Relaxed structures: P-3m1 ZrSe2(0001) on I41/amd HfSiO4(101)

7 cells of ZrSe2(0001) on 3 of HfSiO4(101), with [1-100] along [010]; the film is strained by +0.1% and −0.3% in the plane and +0.7% along its normal. The learned potential PET-MAD placed the film on the substrate, for up to three pairs of terminations. DFT then relaxed up to 6 Å on each side of the interface, with the rest of the substrate held and the rest of the film rigid, and the same atoms of each slab alone.

The interface (30 Hf, 120 O, 56 Se, 30 Si and 28 Zr atoms), relaxed in r2SCAN+rVV10:
264
Lattice="-3.8999 5.2712 0 -8.737 -10.5424 0 0 0 60.48" pbc="T T F"
O -8.768 -8.944 7.764
O -11.118 -5.77 7.764
O -5.606 -5.77 7.764
O -7.156 -3.673 7.764
O -3.993 -0.499 7.764
O -5.543 1.599 7.764
Hf -9.748 -7.213 7.934
Hf -8.136 -1.941 7.934
Hf -2.623 -1.942 7.934
O -9.76 -3.145 8.223
O -4.248 -3.145 8.223
O -2.636 2.126 8.223
Si -12.359 -5.066 8.505
Si -6.846 -5.066 8.505
Si -5.234 0.205 8.505
O -8.188 -6.057 8.581
O -6.575 -0.786 8.581
O -1.063 -0.786 8.581
Si -9.682 -3.084 9.801
Si -4.17 -3.084 9.801
Si -2.558 2.187 9.801
O -9.96 -7.368 9.948
O -8.348 -2.097 9.948
O -2.836 -2.097 9.948
O -12.233 -4.971 10.183
O -6.721 -4.971 10.183
O -5.108 0.3 10.183
O -7.049 -7.775 10.612
O -9.5 -4.466 10.611
O -3.987 -4.466 10.611
O -5.436 -2.503 10.612
O -2.375 0.805 10.611
O -3.824 2.768 10.612
Hf -8.432 -6.237 10.899
Hf -6.819 -0.965 10.899
Hf -1.307 -0.966 10.899
Hf -11.247 -4.242 11.973
Hf -5.735 -4.241 11.973
Hf -4.123 1.03 11.973
O -8.776 -8.005 12.322
O -10.223 -6.051 12.322
O -7.164 -2.734 12.322
O -8.611 -0.78 12.322
O -3.099 -0.78 12.322
O -5.551 2.537 12.322
O -7.47 -5.527 12.585
O -5.858 -0.256 12.585
O -0.346 -0.256 12.585
Si -10.087 -7.463 13.095
O -9.779 -3.157 13.076
O -4.267 -3.157 13.076
Si -8.475 -2.192 13.095
Si -2.963 -2.192 13.095
O -2.654 2.115 13.076
Si -7.331 -5.424 14.198
O -11.539 -4.459 14.218
O -6.027 -4.459 14.218
Si -5.719 -0.153 14.198
Si -0.206 -0.153 14.198
O -4.415 0.812 14.218
O -9.948 -7.36 14.708
O -8.336 -2.089 14.708
O -2.823 -2.089 14.708
O -7.192 -6.83 14.995
O -8.635 -4.879 14.995
O -5.58 -1.559 14.995
O -7.023 0.392 14.995
O -1.51 0.392 14.995
O -3.967 3.712 14.995
Hf -10.087 -3.385 15.301
Hf -4.575 -3.385 15.301
Hf -2.963 1.886 15.301
Hf -8.944 -6.617 16.404
Hf -7.331 -1.346 16.404
Hf -1.819 -1.346 16.404
O -7.939 -8.443 16.71
O -10.396 -5.122 16.71
O -4.883 -5.122 16.71
O -6.327 -3.171 16.71
O -3.271 0.149 16.71
O -4.714 2.1 16.71
O -9.083 -2.642 16.997
O -3.571 -2.642 16.997
O -1.958 2.63 16.997
O -7.491 -5.542 17.487
Si -11.7 -4.578 17.507
Si -6.187 -4.578 17.507
O -5.879 -0.271 17.487
O -0.367 -0.271 17.487
Si -4.575 0.693 17.507
Si -10.556 -7.81 18.609
O -9.252 -6.845 18.629
Si -8.944 -2.539 18.609
Si -3.431 -2.539 18.609
O -7.639 -1.574 18.629
O -2.127 -1.574 18.629
O -11.56 -4.475 19.12
O -6.048 -4.475 19.12
O -4.436 0.797 19.12
O -6.348 -7.265 19.406
O -8.804 -3.945 19.406
O -3.292 -3.945 19.406
O -4.735 -1.994 19.406
O -1.68 1.326 19.406
O -3.123 3.277 19.406
Hf -7.8 -5.771 19.712
Hf -6.187 -0.499 19.712
Hf -0.675 -0.5 19.712
Hf -10.556 -3.731 20.815
Hf -5.044 -3.731 20.815
Hf -3.431 1.54 20.815
O -8.108 -7.508 21.121
O -9.551 -5.557 21.121
O -6.496 -2.237 21.121
O -7.939 -0.286 21.121
O -2.427 -0.286 21.121
O -4.883 3.034 21.121
O -12.307 -5.027 21.408
O -6.795 -5.027 21.408
O -5.183 0.244 21.408
Si -9.412 -6.964 21.918
O -9.104 -2.657 21.898
O -3.591 -2.657 21.898
Si -7.8 -1.692 21.918
Si -2.288 -1.692 21.918
O -1.979 2.614 21.898
Si -12.168 -4.925 23.021
Si -6.656 -4.925 23.021
O -10.864 -3.96 23.04
O -5.352 -3.96 23.04
Si -5.044 0.347 23.021
O -3.74 1.311 23.04
O -9.286 -6.869 23.538
O -7.672 -1.597 23.54
O -2.16 -1.598 23.539
O -6.523 -6.338 23.797
O -7.969 -4.383 23.798
O -4.913 -1.069 23.796
O -6.36 0.886 23.796
O -0.845 0.887 23.798
O -3.299 4.204 23.798
Hf -9.404 -2.879 24.139
Hf -3.892 -2.879 24.145
Hf -2.281 2.391 24.143
Hf -8.307 -6.144 25.212
Hf -6.691 -0.87 25.216
Hf -1.182 -0.873 25.217
O -7.257 -7.929 25.501
O -9.707 -4.618 25.501
O -4.193 -4.616 25.518
O -5.644 -2.657 25.516
O -2.578 0.655 25.517
O -4.028 2.617 25.516
O -10.036 -7.423 25.921
O -8.422 -2.148 25.927
O -2.898 -2.143 25.924
O -12.309 -5.024 26.186
O -6.8 -5.029 26.189
O -5.182 0.247 26.175
Si -10.979 -4.042 26.31
Si -5.471 -4.045 26.324
Si -3.855 1.228 26.324
O -8.565 -6.331 27.507
O -6.954 -1.064 27.544
Si -9.901 -7.319 27.58
Si -8.29 -2.049 27.584
Si -2.773 -2.048 27.587
O -1.434 -1.057 27.55
O -10.891 -3.976 27.89
O -5.404 -3.989 27.908
O -3.778 1.287 27.91
Hf -12.515 -5.174 28.23
Hf -7.029 -5.193 28.235
Hf -5.404 0.084 28.231
O -9.604 -8.705 28.346
O -11.143 -6.631 28.341
O -5.636 -6.631 28.346
O -8 -3.443 28.344
O -4.025 -1.365 28.331
O -6.389 1.827 28.335
Se -8.161 -6.037 30.971
Se -11.682 -4.545 31.02
Se -5.117 -3.789 31.032
Se -2.082 -1.535 31.038
Se -2.523 2.215 31.011
Se -8.605 -2.272 31.062
Se -5.567 -0.034 31.088
Zr -10.367 -6.345 32.543
Zr -6.851 -7.813 32.577
Zr -7.299 -4.006 32.602
Zr -4.227 -1.83 32.622
Zr -7.784 -0.288 32.633
Zr -1.246 0.482 32.605
Zr -4.649 2.022 32.614
Se -9.047 -8.044 34.132
Se -9.501 -4.327 34.125
Se -6.05 -5.806 34.179
Se -6.42 -2.027 34.18
Se -3.394 0.216 34.178
Se -6.835 1.714 34.184
Se -3.777 4.015 34.16
Se -8.186 -6.053 37.208
Se -11.663 -4.548 37.208
Se -5.133 -3.794 37.208
Se -8.61 -2.288 37.208
Se -2.08 -1.535 37.208
Se -5.556 -0.029 37.208
Se -2.503 2.23 37.208
Zr -6.882 -7.809 38.78
Zr -10.359 -6.303 38.78
Zr -7.305 -4.044 38.78
Zr -4.252 -1.785 38.78
Zr -7.729 -0.279 38.78
Zr -1.199 0.474 38.78
Zr -4.675 1.98 38.78
Se -9.061 -8.062 40.35
Se -6.008 -5.803 40.35
Se -9.484 -4.297 40.35
Se -2.954 -3.544 40.35
Se -6.431 -2.038 40.35
Se -3.377 0.222 40.35
Se -3.801 3.987 40.35
Se -8.186 -6.053 43.441
Se -11.663 -4.548 43.441
Se -5.133 -3.794 43.441
Se -8.61 -2.288 43.441
Se -2.08 -1.535 43.441
Se -5.556 -0.029 43.441
Se -2.503 2.23 43.441
Zr -6.882 -7.809 45.013
Zr -10.359 -6.303 45.013
Zr -7.305 -4.044 45.013
Zr -4.252 -1.785 45.013
Zr -7.729 -0.279 45.013
Zr -1.199 0.474 45.013
Zr -4.675 1.98 45.013
Se -9.061 -8.062 46.583
Se -6.008 -5.803 46.583
Se -9.484 -4.297 46.583
Se -2.954 -3.544 46.583
Se -6.431 -2.038 46.583
Se -3.377 0.222 46.583
Se -3.801 3.987 46.583
Se -8.188 -6.049 49.615
Se -11.664 -4.543 49.615
Se -5.134 -3.79 49.615
Se -8.611 -2.284 49.615
Se -2.081 -1.531 49.615
Se -5.558 -0.025 49.615
Se -2.504 2.234 49.615
Zr -6.886 -7.814 51.175
Zr -10.363 -6.308 51.175
Zr -7.309 -4.049 51.175
Zr -4.256 -1.79 51.175
Zr -7.732 -0.284 51.175
Zr -1.202 0.469 51.175
Zr -4.679 1.975 51.175
Se -9.061 -8.059 52.738
Se -6.007 -5.8 52.738
Se -9.484 -4.294 52.738
Se -2.954 -3.541 52.738
Se -6.43 -2.035 52.738
Se -3.377 0.224 52.738
Se -3.8 3.989 52.738

The strained slab of P-3m1 ZrSe2(0001) alone (56 Se and 28 Zr atoms), relaxed in r2SCAN+rVV10:
84
Lattice="-3.8999 5.2712 0 -8.737 -10.5424 0 0 0 35.84" pbc="T T F"
Se -8.201 -6.031 7.09
Se -11.678 -4.524 7.09
Se -5.148 -3.772 7.088
Se -8.622 -2.265 7.089
Se -2.092 -1.513 7.09
Se -5.568 -0.006 7.087
Se -2.517 2.252 7.09
Zr -6.9 -7.792 8.653
Zr -10.379 -6.288 8.654
Zr -7.326 -4.029 8.657
Zr -4.271 -1.772 8.65
Zr -7.745 -0.263 8.652
Zr -1.219 0.491 8.653
Zr -4.694 1.995 8.658
Se -9.072 -8.037 10.212
Se -6.019 -5.779 10.211
Se -9.496 -4.27 10.213
Se -2.966 -3.52 10.213
Se -6.441 -2.012 10.212
Se -3.388 0.245 10.214
Se -3.813 4.011 10.213
Se -8.192 -6.044 13.223
Se -11.669 -4.538 13.223
Se -5.139 -3.785 13.223
Se -8.615 -2.279 13.223
Se -2.085 -1.526 13.223
Se -5.562 -0.02 13.223
Se -2.509 2.239 13.223
Zr -6.888 -7.8 14.795
Zr -10.364 -6.293 14.795
Zr -7.311 -4.035 14.795
Zr -4.258 -1.775 14.795
Zr -7.734 -0.269 14.795
Zr -1.204 0.484 14.795
Zr -4.681 1.99 14.795
Se -9.066 -8.052 16.365
Se -6.013 -5.793 16.365
Se -9.49 -4.287 16.365
Se -2.96 -3.534 16.365
Se -6.436 -2.028 16.365
Se -3.383 0.231 16.365
Se -3.806 3.996 16.365
Se -8.192 -6.044 19.456
Se -11.669 -4.538 19.456
Se -5.139 -3.785 19.456
Se -8.615 -2.279 19.456
Se -2.085 -1.526 19.456
Se -5.562 -0.02 19.456
Se -2.509 2.239 19.456
Zr -6.888 -7.8 21.028
Zr -10.364 -6.293 21.028
Zr -7.311 -4.035 21.028
Zr -4.258 -1.775 21.028
Zr -7.734 -0.269 21.028
Zr -1.204 0.484 21.028
Zr -4.681 1.99 21.028
Se -9.066 -8.052 22.598
Se -6.013 -5.793 22.598
Se -9.49 -4.287 22.598
Se -2.96 -3.534 22.598
Se -6.436 -2.028 22.598
Se -3.383 0.231 22.598
Se -3.806 3.996 22.598
Se -8.193 -6.04 25.63
Se -11.67 -4.534 25.63
Se -5.14 -3.781 25.63
Se -8.617 -2.275 25.63
Se -2.086 -1.522 25.63
Se -5.563 -0.015 25.63
Se -2.51 2.244 25.63
Zr -6.892 -7.805 27.19
Zr -10.368 -6.299 27.19
Zr -7.315 -4.04 27.19
Zr -4.261 -1.78 27.19
Zr -7.738 -0.274 27.19
Zr -1.208 0.479 27.19
Zr -4.685 1.985 27.19
Se -9.066 -8.05 28.753
Se -6.013 -5.791 28.753
Se -9.489 -4.285 28.753
Se -2.959 -3.532 28.753
Se -6.436 -2.026 28.753
Se -3.383 0.234 28.753
Se -3.806 3.999 28.753
